Relaxed surfaces of HfZrC2 (R-3m)

Miller indices refer to the conventional cell with roughly a = 3.3 Å, c = 16.2 Å. A slab's termination, or an adsorbate's site, needn't be the most stable one. Unless it was free, the lattice is the bulk crystal's, which may come from another functional.

A (10-14) slab (12 C, 6 Hf and 6 Zr atoms), relaxed in r2SCAN:
24
Lattice="3.3063 0 0 0 6.6127 0 0 0 26.7134" pbc="T T F"
C 0 3.328 7.52
C 0 6.591 7.533
Zr 1.653 1.65 7.585
Hf 1.653 4.962 7.616
C 1.653 1.637 9.837
C 1.653 4.976 9.828
Hf 0 0.002 9.87
Zr 0 3.303 9.874
C 0 0.018 12.165
Hf 1.653 1.653 12.191
C 0 3.289 12.192
Zr 1.653 4.96 12.191
C 1.653 1.671 14.522
Hf 0 3.307 14.522
C 1.653 4.942 14.548
Zr 0 6.612 14.522
Zr 1.653 1.656 16.839
Hf 1.653 4.957 16.843
C 0 3.323 16.876
C 0 6.596 16.885
Zr 0 3.31 19.128
Hf 0 6.61 19.098
C 1.653 1.632 19.193
C 1.653 4.982 19.181

A (10-14) slab with HfZr beyond the crystal's formula (18 C, 10 Hf and 10 Zr atoms), relaxed in r2SCAN:
38
Lattice="3.3063 0 0 0 13.2255 0 0 0 24.3755" pbc="T T F"
C 0 3.325 7.525
C 0 6.619 7.514
C 0 13.172 7.531
Zr 1.653 1.707 7.619
Hf 1.653 4.901 7.636
Zr 1.653 8.08 7.589
Hf 1.653 11.751 7.631
C 1.653 4.975 9.825
C 1.653 8.251 9.777
C 1.653 11.588 9.792
Hf 0 0.027 9.907
C 1.653 1.64 9.856
Zr 0 3.303 9.901
Hf 0 6.59 9.891
Zr 0 9.921 9.91
C 0 0.017 12.214
Hf 1.653 1.661 12.198
C 0 3.285 12.216
Zr 1.653 4.96 12.188
C 0 6.634 12.16
Hf 1.653 8.258 12.178
C 0 9.902 12.161
Zr 1.653 11.572 12.188
Hf 0 3.329 14.485
Zr 0 6.616 14.475
C 1.653 8.279 14.52
Hf 0 9.892 14.468
Zr 0 13.223 14.465
C 1.653 1.668 14.598
C 1.653 4.944 14.551
C 1.653 11.556 14.584
Hf 1.653 5.018 16.74
Hf 1.653 11.393 16.745
Zr 1.653 1.839 16.787
Zr 1.653 8.212 16.757
C 0 9.972 16.845
C 0 3.3 16.862
C 0 6.594 16.851

A (10-14) slab with Zr2 beyond the crystal's formula (20 C, 10 Hf and 12 Zr atoms), relaxed in r2SCAN:
42
Lattice="3.3063 0 0 0 13.2255 0 0 0 26.7134" pbc="T T F"
C 0 3.282 7.53
C 0 6.578 7.525
Zr 1.653 1.806 7.628
Zr 1.653 8.034 7.598
Hf 1.653 4.929 7.658
C 1.653 8.264 9.745
C 1.653 1.607 9.788
C 1.653 4.967 9.832
Zr 0 3.304 9.936
Hf 0 6.597 9.918
Zr 0 9.983 9.912
C 1.653 11.599 9.88
Hf 0 13.182 9.951
C 0 0.024 12.161
Hf 1.653 1.659 12.216
C 0 3.283 12.214
Zr 1.653 4.957 12.216
C 0 6.635 12.158
Hf 1.653 8.266 12.192
C 0 9.896 12.155
Zr 1.653 11.564 12.22
Zr 0 0.008 14.493
Hf 0 3.306 14.521
Zr 0 6.615 14.497
C 1.653 8.289 14.499
Hf 0 9.913 14.497
C 1.653 1.677 14.559
C 1.653 4.937 14.555
C 1.653 11.548 14.553
Zr 1.653 1.589 16.802
Hf 1.653 4.976 16.795
Zr 1.653 8.268 16.777
Hf 1.653 11.616 16.763
C 0 13.199 16.834
C 0 6.606 16.881
C 0 9.965 16.925
C 0 3.308 16.969
Zr 0 3.539 19.115
Hf 0 6.644 19.055
Zr 0 9.766 19.085
C 1.653 4.994 19.188
C 1.653 8.29 19.184
